Relaxed structures from a DFT study of Te on Si's site at the antiphase boundary on (110) in SiC (F-43m)

They can include metastable forms and reference structures, such as a clean host or a free molecule. Learned potentials proposed many of the starting structures, and made any amorphous part.

A guest at one site (C176Si175Te), relaxed in r2SCAN:
352
Lattice="6.1609 -8.7129 0 6.1609 8.7129 0 0 0 34.0665" pbc="T T T"
Si 7.701 -6.335 0.629
Si 4.629 -1.987 0.646
Si 10.774 -1.987 0.646
C 3.1 -0.912 0.637
C 6.142 7.801 0.637
Si 4.614 -6.337 0.662
C 6.149 -5.256 0.675
Si 1.54 -1.98 0.654
Si 7.701 -1.976 0.672
C 6.161 -0.891 0.674
C 9.241 -0.891 0.674
Si 4.628 2.376 0.662
Si 7.701 2.379 0.669
C 3.092 3.457 0.675
C 6.163 3.468 0.676
C 9.239 3.468 0.676
C 1.54 1.076 2.03
Si 6.121 -8.583 2.189
Si 3.074 -4.145 2.213
Si 6.152 -4.133 2.203
Si 9.251 -4.133 2.203
C 7.701 -3.054 2.219
C 4.611 -3.048 2.195
Si 3.12 0.13 2.189
Si 6.168 0.196 2.22
Si 9.234 0.196 2.22
C 4.618 1.291 2.211
C 7.701 1.29 2.205
C 10.784 1.291 2.211
Si 6.168 4.568 2.213
C 4.631 5.665 2.195
C 7.701 5.659 2.198
Te 7.701 -6.153 3.487
Si 1.54 -1.967 3.731
Si 4.622 -1.968 3.742
Si 7.701 -1.967 3.744
Si 10.78 -1.968 3.742
Si 7.701 2.386 3.733
Si 4.541 -6.339 3.759
C 3.082 -0.885 3.776
C 6.162 -0.885 3.782
C 9.24 -0.885 3.782
Si 4.7 2.374 3.759
C 6.192 3.483 3.772
C 9.211 3.483 3.772
C 6.159 7.828 3.776
C 5.937 -5.124 3.855
C 3.305 3.589 3.855
Si 6.146 -8.501 5.327
Si 3.075 -4.133 5.331
C 7.701 -3.065 5.266
C 4.598 -3.024 5.276
Si 3.095 0.212 5.327
Si 6.166 0.207 5.337
Si 9.236 0.207 5.337
C 1.54 1.292 5.284
C 4.631 1.293 5.266
C 7.701 1.297 5.256
C 10.771 1.293 5.266
Si 6.167 4.58 5.331
C 4.643 5.689 5.276
C 7.701 5.665 5.256
Si 6.118 -4.094 5.399
Si 9.284 -4.094 5.399
Si 4.615 -6.328 6.784
Si 7.701 -6.312 6.792
Si 1.54 -1.969 6.783
Si 4.611 -1.956 6.796
Si 7.701 -1.976 6.795
Si 10.792 -1.956 6.796
Si 4.627 2.385 6.784
Si 7.701 2.38 6.781
C 6.153 -5.229 6.933
C 3.075 -0.869 6.921
C 6.163 -0.882 6.922
C 9.24 -0.882 6.922
C 3.088 3.484 6.933
C 6.164 3.478 6.911
C 9.239 3.478 6.911
C 6.166 7.844 6.921
C 6.159 -4.546 8.416
C 3.078 -0.182 8.402
C 6.162 -0.191 8.405
C 9.241 -0.191 8.405
C 3.083 4.167 8.416
C 6.162 4.165 8.399
C 9.241 4.165 8.399
C 6.164 8.531 8.402
Si 4.618 -3.451 8.537
Si 7.701 -3.455 8.544
Si 1.54 0.907 8.534
Si 4.623 0.906 8.534
Si 7.701 0.904 8.533
Si 10.78 0.906 8.534
Si 4.623 5.262 8.536
Si 7.701 5.26 8.529
Si 6.16 -5.647 9.99
Si 3.079 -1.288 9.983
Si 6.161 -1.29 9.985
Si 9.242 -1.29 9.985
Si 3.082 3.066 9.99
Si 6.162 3.066 9.982
Si 9.241 3.066 9.982
Si 6.162 7.425 9.983
C 4.619 -2.37 10.059
C 7.701 -2.371 10.062
C 1.54 1.986 10.057
C 4.622 1.984 10.059
C 7.701 1.984 10.056
C 10.781 1.984 10.059
C 4.623 6.343 10.059
C 7.701 6.341 10.054
C 6.16 -4.551 11.538
C 3.08 -0.194 11.534
C 6.161 -0.195 11.535
C 9.241 -0.195 11.535
C 3.081 4.162 11.538
C 6.161 4.162 11.533
C 9.241 4.162 11.533
C 6.161 8.518 11.534
Si 4.62 -3.464 11.571
Si 7.701 -3.465 11.574
Si 1.54 0.892 11.571
Si 4.621 0.891 11.571
Si 7.701 0.892 11.57
Si 10.781 0.891 11.571
Si 4.622 5.249 11.571
Si 7.701 5.249 11.568
Si 6.161 -5.646 13.088
C 4.621 -2.377 13.103
C 7.701 -2.377 13.104
Si 3.08 -1.289 13.086
Si 6.161 -1.29 13.087
Si 9.241 -1.29 13.087
C 1.54 1.98 13.102
C 4.621 1.979 13.103
C 7.701 1.979 13.102
C 10.782 1.979 13.103
Si 3.081 3.067 13.088
Si 6.161 3.067 13.085
Si 9.241 3.067 13.085
C 4.621 6.336 13.103
C 7.701 6.336 13.101
Si 6.161 7.423 13.086
C 6.161 -4.556 14.63
Si 4.621 -3.467 14.636
Si 7.701 -3.467 14.637
C 3.08 -0.199 14.629
C 6.161 -0.199 14.629
C 9.241 -0.199 14.629
Si 1.54 0.89 14.636
Si 4.621 0.89 14.636
Si 7.701 0.89 14.636
Si 10.782 0.89 14.636
C 3.081 4.157 14.63
C 6.161 4.157 14.628
C 9.241 4.157 14.628
Si 4.621 5.246 14.636
Si 7.701 5.246 14.635
C 6.161 8.513 14.628
Si 6.161 -5.648 16.173
C 4.621 -2.38 16.172
C 7.701 -2.38 16.172
Si 3.081 -1.291 16.172
Si 6.161 -1.291 16.172
Si 9.241 -1.291 16.172
C 1.54 1.977 16.172
C 4.621 1.977 16.172
C 7.701 1.977 16.171
C 10.782 1.977 16.172
Si 3.081 3.065 16.173
Si 6.161 3.065 16.172
Si 9.241 3.065 16.172
C 4.621 6.333 16.172
C 7.701 6.333 16.171
Si 6.161 7.421 16.172
C 6.161 -4.559 17.715
Si 4.621 -3.47 17.708
Si 7.701 -3.47 17.709
C 3.081 -0.203 17.714
C 6.161 -0.202 17.715
C 9.241 -0.202 17.715
Si 1.54 0.887 17.708
Si 4.621 0.887 17.708
Si 7.701 0.887 17.708
Si 10.782 0.887 17.708
C 3.081 4.154 17.715
C 6.161 4.154 17.714
C 9.242 4.154 17.714
Si 4.621 5.243 17.708
Si 7.701 5.243 17.708
C 6.161 8.51 17.714
C 4.621 -2.383 19.241
C 7.701 -2.383 19.241
C 1.54 1.973 19.24
C 4.621 1.973 19.241
C 7.701 1.973 19.241
C 10.782 1.973 19.241
C 4.621 6.33 19.241
C 7.701 6.33 19.24
Si 6.161 -5.652 19.258
Si 3.081 -1.296 19.257
Si 6.161 -1.295 19.258
Si 9.241 -1.295 19.258
Si 3.081 3.061 19.258
Si 6.161 3.061 19.258
Si 9.242 3.061 19.258
Si 6.161 7.417 19.257
C 6.161 -4.56 20.809
Si 4.621 -3.474 20.773
Si 7.701 -3.474 20.773
C 3.081 -0.204 20.808
C 6.161 -0.204 20.809
C 9.242 -0.204 20.809
Si 1.54 0.883 20.772
Si 4.621 0.883 20.773
Si 7.701 0.883 20.773
Si 10.782 0.883 20.773
C 3.081 4.153 20.809
C 6.161 4.152 20.809
C 9.242 4.152 20.809
Si 4.621 5.239 20.773
Si 7.701 5.239 20.773
C 6.161 8.509 20.808
C 4.621 -2.383 22.285
C 7.701 -2.383 22.286
C 1.54 1.973 22.284
C 4.621 1.973 22.285
C 7.701 1.973 22.286
C 10.782 1.973 22.285
C 4.621 6.33 22.285
C 7.701 6.329 22.285
Si 6.161 -5.658 22.36
Si 3.081 -1.302 22.359
Si 6.161 -1.302 22.36
Si 9.242 -1.302 22.36
Si 3.081 3.054 22.36
Si 6.161 3.054 22.36
Si 9.242 3.054 22.36
Si 6.161 7.411 22.359
Si 4.621 -3.467 23.809
Si 7.701 -3.466 23.809
Si 1.54 0.89 23.807
Si 4.621 0.89 23.809
Si 7.701 0.89 23.809
Si 10.782 0.89 23.809
Si 4.621 5.246 23.809
Si 7.701 5.246 23.808
C 6.161 -4.56 23.938
C 3.081 -0.204 23.937
C 6.161 -0.204 23.939
C 9.242 -0.204 23.939
C 3.081 4.153 23.938
C 6.161 4.153 23.939
C 9.242 4.153 23.939
C 6.161 8.509 23.937
C 6.161 -5.249 25.423
C 3.081 -0.893 25.422
C 6.161 -0.893 25.424
C 9.241 -0.893 25.424
C 3.08 3.464 25.423
C 6.161 3.463 25.423
C 9.242 3.463 25.423
C 6.161 7.819 25.422
Si 4.621 -6.343 25.554
Si 7.701 -6.343 25.551
Si 1.54 -1.987 25.553
Si 4.621 -1.987 25.554
Si 7.701 -1.986 25.555
Si 10.781 -1.987 25.554
Si 4.621 2.37 25.554
Si 7.701 2.37 25.555
Si 6.161 -8.508 27.001
Si 3.081 -4.151 27.003
Si 6.161 -4.151 27.003
Si 9.241 -4.151 27.003
Si 3.081 0.205 27.001
Si 6.161 0.205 27.004
Si 9.242 0.205 27.004
Si 6.161 4.561 27.003
C 4.621 -3.07 27.076
C 7.701 -3.069 27.078
C 1.54 1.286 27.072
C 4.621 1.287 27.077
C 7.701 1.287 27.078
C 10.782 1.287 27.077
C 4.621 5.643 27.076
C 7.701 5.642 27.076
C 3.081 -0.894 28.55
C 6.16 7.819 28.55
Si 4.621 -6.336 28.59
Si 7.701 -6.336 28.584
C 6.161 -5.249 28.552
Si 1.54 -1.98 28.588
Si 4.621 -1.98 28.589
Si 7.701 -1.979 28.592
Si 10.781 -1.98 28.589
C 6.161 -0.892 28.555
C 9.241 -0.892 28.555
Si 4.621 2.377 28.59
Si 7.701 2.377 28.592
C 3.08 3.464 28.552
C 6.161 3.464 28.554
C 9.242 3.464 28.554
Si 6.161 -8.515 30.1
Si 3.081 -4.157 30.106
Si 6.162 -4.158 30.104
Si 9.24 -4.158 30.104
C 4.622 -3.07 30.12
C 7.701 -3.069 30.124
Si 3.08 0.198 30.1
Si 6.162 0.199 30.107
Si 9.241 0.199 30.108
C 1.54 1.284 30.109
C 4.621 1.287 30.123
C 7.701 1.287 30.124
C 10.782 1.287 30.123
Si 6.161 4.556 30.106
C 4.62 5.643 30.12
C 7.701 5.643 30.12
Si 7.701 -6.342 31.638
C 6.164 -5.252 31.645
C 3.082 -0.895 31.641
C 3.078 3.461 31.645
C 6.161 3.463 31.649
C 9.242 3.463 31.649
C 6.16 7.818 31.641
Si 4.621 -6.338 31.657
Si 1.54 -1.982 31.652
Si 4.623 -1.983 31.654
Si 7.701 -1.984 31.661
Si 10.78 -1.983 31.654
C 6.163 -0.893 31.652
C 9.24 -0.893 31.652
Si 4.62 2.375 31.657
Si 7.701 2.375 31.657
Si 6.156 -8.516 33.178
Si 3.083 -4.161 33.192
Si 6.158 -4.167 33.189
Si 9.244 -4.167 33.189
C 4.627 -3.078 33.187
C 7.701 -3.075 33.203
Si 3.085 0.197 33.178
Si 6.161 0.198 33.194
Si 9.241 0.198 33.194
C 1.54 1.284 33.165
C 4.623 1.286 33.194
C 7.701 1.289 33.197
C 10.78 1.286 33.194
Si 6.159 4.552 33.192
C 4.615 5.635 33.187
C 7.701 5.64 33.189

A guest at one site (C176Si175Te), relaxed in r2SCAN:
352
Lattice="6.1609 -8.7129 0 6.1609 8.7129 0 0 0 34.0665" pbc="T T T"
C 6.222 7.721 0.433
Si 4.596 -6.251 0.622
Si 7.692 -6.32 0.645
Si 1.594 -2.015 0.618
C 6.162 -5.224 0.666
Si 4.63 -1.974 0.666
Si 7.704 -1.966 0.662
Si 10.763 -1.995 0.651
C 3.089 -0.886 0.669
C 6.163 -0.88 0.675
C 9.245 -0.869 0.663
Si 4.614 2.385 0.668
Si 7.689 2.391 0.66
C 3.073 3.474 0.672
C 6.153 3.477 0.671
C 9.211 3.505 0.651
Si 9.244 -4.152 2.222
Si 3.08 -4.144 2.222
Si 6.163 -4.142 2.221
C 4.622 -3.059 2.205
C 7.708 -3.053 2.205
Te 12.081 0.037 2.23
Si 3.09 0.188 2.223
Si 6.149 0.21 2.222
Si 9.208 0.208 2.222
C 1.562 1.312 2.207
C 4.609 1.296 2.206
C 7.676 1.305 2.205
C 10.615 1.511 2.2
Si 6.158 4.558 2.222
C 4.631 5.647 2.206
C 7.696 5.667 2.208
Si 4.632 -1.975 3.744
Si 7.704 -1.967 3.748
Si 4.615 2.386 3.741
Si 7.69 2.391 3.748
Si 4.597 -6.252 3.782
Si 7.695 -6.319 3.763
C 6.163 -5.227 3.784
Si 1.598 -2.019 3.797
Si 10.765 -1.991 3.757
C 3.091 -0.889 3.785
C 6.164 -0.883 3.778
C 9.245 -0.872 3.791
C 3.075 3.473 3.781
C 6.153 3.475 3.781
C 9.214 3.5 3.8
C 6.227 7.706 4.038
Si 9.236 -4.153 5.346
Si 6.168 -4.137 5.343
C 4.621 -3.064 5.264
C 7.706 -3.059 5.262
Si 3.082 0.21 5.34
Si 6.164 0.212 5.334
Si 9.24 0.217 5.341
C 1.546 1.299 5.272
C 4.621 1.294 5.258
C 7.702 1.298 5.26
C 10.791 1.298 5.255
Si 6.158 4.556 5.346
C 4.611 5.633 5.279
C 7.711 5.618 5.301
Si 6.182 -8.489 5.433
Si 3.081 -4.153 5.365
Si 4.63 -6.344 6.799
Si 7.704 -6.337 6.799
Si 1.539 -1.98 6.802
Si 4.622 -1.982 6.789
Si 7.704 -1.978 6.787
Si 10.778 -1.985 6.8
Si 4.621 2.369 6.79
Si 7.703 2.371 6.79
C 6.165 -5.243 6.921
C 3.081 -0.889 6.92
C 6.162 -0.887 6.916
C 9.244 -0.884 6.921
C 3.08 3.462 6.927
C 6.162 3.46 6.924
C 9.251 3.455 6.934
C 6.158 7.829 6.974
C 6.163 -4.557 8.407
C 3.08 -0.202 8.408
C 6.163 -0.202 8.404
C 9.245 -0.201 8.409
C 3.082 4.154 8.409
C 6.162 4.154 8.407
C 9.245 4.152 8.412
C 6.161 8.506 8.447
Si 4.622 -3.465 8.537
Si 7.704 -3.462 8.535
Si 1.538 0.89 8.549
Si 4.621 0.89 8.536
Si 7.704 0.891 8.536
Si 10.787 0.888 8.549
Si 4.622 5.247 8.541
Si 7.704 5.247 8.543
Si 6.163 -5.656 9.988
Si 3.081 -1.303 9.988
Si 6.163 -1.302 9.985
Si 9.244 -1.302 9.988
Si 3.082 3.056 9.989
Si 6.162 3.054 9.987
Si 9.243 3.055 9.991
Si 6.162 7.407 10.006
C 4.622 -2.383 10.06
C 7.703 -2.383 10.059
C 1.543 1.976 10.066
C 4.622 1.973 10.059
C 7.703 1.973 10.06
C 10.783 1.976 10.065
C 4.622 6.327 10.066
C 7.703 6.327 10.067
C 6.163 -4.56 11.538
C 3.082 -0.205 11.537
C 6.162 -0.205 11.535
C 9.243 -0.205 11.537
C 6.162 4.15 11.538
C 3.082 4.151 11.539
C 9.243 4.151 11.54
C 6.163 8.508 11.548
Si 4.622 -3.475 11.573
Si 7.703 -3.474 11.573
Si 1.542 0.882 11.577
Si 4.622 0.881 11.572
Si 7.703 0.881 11.572
Si 10.783 0.882 11.576
Si 4.622 5.236 11.576
Si 7.703 5.236 11.577
Si 6.162 -5.654 13.089
C 4.622 -2.385 13.104
C 7.703 -2.385 13.104
Si 3.081 -1.298 13.088
Si 6.162 -1.298 13.087
Si 9.243 -1.298 13.088
C 1.541 1.971 13.107
C 4.622 1.97 13.104
C 7.703 1.97 13.104
C 10.783 1.971 13.106
Si 3.082 3.058 13.089
Si 6.162 3.057 13.088
Si 9.243 3.058 13.09
C 4.622 6.327 13.107
C 7.702 6.327 13.107
Si 6.162 7.415 13.094
C 6.162 -4.562 14.63
Si 4.622 -3.474 14.637
Si 7.702 -3.474 14.637
C 3.081 -0.206 14.63
C 6.162 -0.206 14.629
C 9.243 -0.206 14.63
Si 1.541 0.883 14.639
Si 4.622 0.882 14.637
Si 7.702 0.882 14.637
Si 10.783 0.883 14.639
C 6.162 4.149 14.63
C 9.243 4.15 14.631
C 3.082 4.15 14.63
Si 4.622 5.239 14.638
Si 7.702 5.239 14.638
C 6.162 8.507 14.634
Si 6.162 -5.653 16.172
C 4.622 -2.385 16.172
C 7.702 -2.385 16.172
Si 3.081 -1.297 16.172
Si 6.162 -1.297 16.172
Si 9.242 -1.297 16.172
C 1.541 1.972 16.173
C 4.621 1.971 16.172
C 7.702 1.971 16.172
C 10.783 1.972 16.173
Si 3.081 3.06 16.172
Si 6.162 3.059 16.172
Si 9.242 3.06 16.173
C 4.622 6.328 16.173
C 7.702 6.328 16.173
Si 6.162 7.416 16.174
C 6.162 -4.562 17.714
Si 4.621 -3.473 17.707
Si 7.702 -3.473 17.707
C 3.081 -0.206 17.714
C 6.162 -0.206 17.714
C 9.242 -0.206 17.714
Si 1.541 0.883 17.708
Si 4.621 0.883 17.707
Si 7.702 0.883 17.707
Si 10.782 0.883 17.708
C 3.081 4.15 17.714
C 6.162 4.15 17.714
C 9.242 4.15 17.714
Si 4.621 5.239 17.708
Si 7.702 5.239 17.708
C 6.162 8.507 17.715
C 4.621 -2.385 19.239
C 7.702 -2.385 19.239
C 1.541 1.972 19.239
C 4.621 1.971 19.239
C 7.702 1.971 19.239
C 10.782 1.972 19.239
C 4.621 6.328 19.239
C 7.702 6.328 19.239
Si 6.161 -5.654 19.256
Si 3.081 -1.298 19.256
Si 6.161 -1.297 19.256
Si 9.242 -1.298 19.256
Si 3.081 3.059 19.256
Si 6.161 3.059 19.256
Si 9.242 3.059 19.256
Si 6.161 7.415 19.256
C 6.161 -4.56 20.806
Si 4.621 -3.474 20.77
Si 7.702 -3.474 20.77
C 3.081 -0.204 20.806
C 6.161 -0.204 20.806
C 9.242 -0.204 20.806
Si 1.54 0.882 20.77
Si 4.621 0.882 20.771
Si 7.701 0.882 20.77
Si 10.782 0.882 20.77
C 3.081 4.152 20.806
C 6.161 4.152 20.806
C 9.242 4.152 20.806
Si 4.621 5.239 20.77
Si 7.701 5.239 20.77
C 6.161 8.509 20.805
C 4.621 -2.382 22.282
C 7.701 -2.382 22.282
C 1.54 1.975 22.281
C 4.621 1.974 22.282
C 7.701 1.974 22.282
C 10.782 1.975 22.281
C 4.621 6.331 22.281
C 7.701 6.331 22.281
Si 6.161 -5.657 22.356
Si 3.08 -1.301 22.356
Si 6.161 -1.301 22.356
Si 9.242 -1.301 22.356
Si 3.081 3.056 22.356
Si 6.161 3.055 22.356
Si 9.241 3.056 22.355
Si 6.161 7.412 22.354
Si 4.62 -3.464 23.804
Si 7.701 -3.464 23.805
Si 1.54 0.893 23.803
Si 4.62 0.892 23.805
Si 7.701 0.892 23.805
Si 10.782 0.893 23.803
Si 4.621 5.249 23.803
Si 7.701 5.249 23.803
C 6.161 -4.557 23.934
C 3.08 -0.201 23.934
C 6.161 -0.201 23.935
C 9.242 -0.201 23.934
C 3.08 4.156 23.934
C 6.161 4.155 23.934
C 9.241 4.156 23.933
C 6.161 8.512 23.93
C 6.161 -5.244 25.418
C 3.08 -0.889 25.419
C 6.161 -0.889 25.42
C 9.241 -0.888 25.418
C 3.08 3.468 25.418
C 6.161 3.467 25.418
C 9.241 3.468 25.417
C 6.16 7.825 25.412
Si 4.621 -6.338 25.546
Si 7.701 -6.338 25.547
Si 1.54 -1.982 25.546
Si 4.62 -1.982 25.549
Si 7.701 -1.982 25.549
Si 10.781 -1.982 25.546
Si 4.62 2.374 25.549
Si 7.701 2.374 25.549
Si 6.161 -8.501 26.987
Si 3.08 -4.145 26.994
Si 6.161 -4.144 26.997
Si 9.241 -4.145 26.996
Si 3.079 0.212 26.997
Si 6.161 0.211 26.999
Si 9.241 0.212 26.996
Si 6.16 4.566 26.996
C 4.62 -3.063 27.072
C 7.701 -3.063 27.073
C 1.539 1.293 27.069
C 4.62 1.292 27.073
C 7.701 1.292 27.072
C 10.782 1.293 27.068
C 4.62 5.648 27.068
C 7.701 5.647 27.067
C 6.161 -5.24 28.547
C 3.079 -0.886 28.547
C 9.242 -0.885 28.547
C 3.079 3.471 28.547
C 6.16 3.47 28.547
C 9.24 3.472 28.544
C 6.161 7.826 28.528
Si 4.62 -6.326 28.579
Si 7.701 -6.327 28.58
Si 1.539 -1.973 28.577
Si 4.62 -1.971 28.584
Si 7.701 -1.971 28.585
Si 10.781 -1.973 28.579
C 6.161 -0.885 28.55
Si 4.62 2.384 28.585
Si 7.7 2.384 28.584
Si 6.156 -8.505 30.068
Si 3.081 -4.149 30.093
Si 6.16 -4.145 30.098
Si 9.241 -4.149 30.097
C 4.62 -3.059 30.117
C 7.702 -3.058 30.119
Si 3.079 0.208 30.098
Si 6.16 0.208 30.102
Si 9.243 0.209 30.097
C 1.537 1.295 30.11
C 4.619 1.294 30.118
C 7.701 1.295 30.117
C 10.782 1.297 30.108
Si 6.159 4.562 30.097
C 4.619 5.649 30.109
C 7.7 5.65 30.109
Si 4.623 -6.326 31.637
Si 7.703 -6.323 31.641
C 6.162 -5.236 31.642
Si 1.535 -1.972 31.638
Si 10.776 -1.975 31.638
C 3.077 -0.883 31.644
C 6.16 -0.881 31.648
C 9.242 -0.879 31.643
C 3.079 3.471 31.639
C 6.159 3.469 31.64
C 9.246 3.467 31.632
C 6.152 7.828 31.593
Si 4.62 -1.97 31.651
Si 7.702 -1.968 31.653
Si 4.619 2.381 31.65
Si 7.701 2.384 31.65
Si 6.178 -8.491 33.099
Si 3.075 -4.151 33.164
Si 9.234 -4.157 33.182
Si 6.166 -4.141 33.182
C 4.619 -3.06 33.188
C 7.704 -3.056 33.191
Si 3.08 0.205 33.187
Si 6.162 0.208 33.193
Si 9.237 0.212 33.184
C 1.544 1.302 33.18
C 4.619 1.296 33.194
C 7.7 1.301 33.191
C 10.787 1.303 33.19
Si 6.157 4.554 33.183
C 4.609 5.638 33.175
C 7.706 5.629 33.159
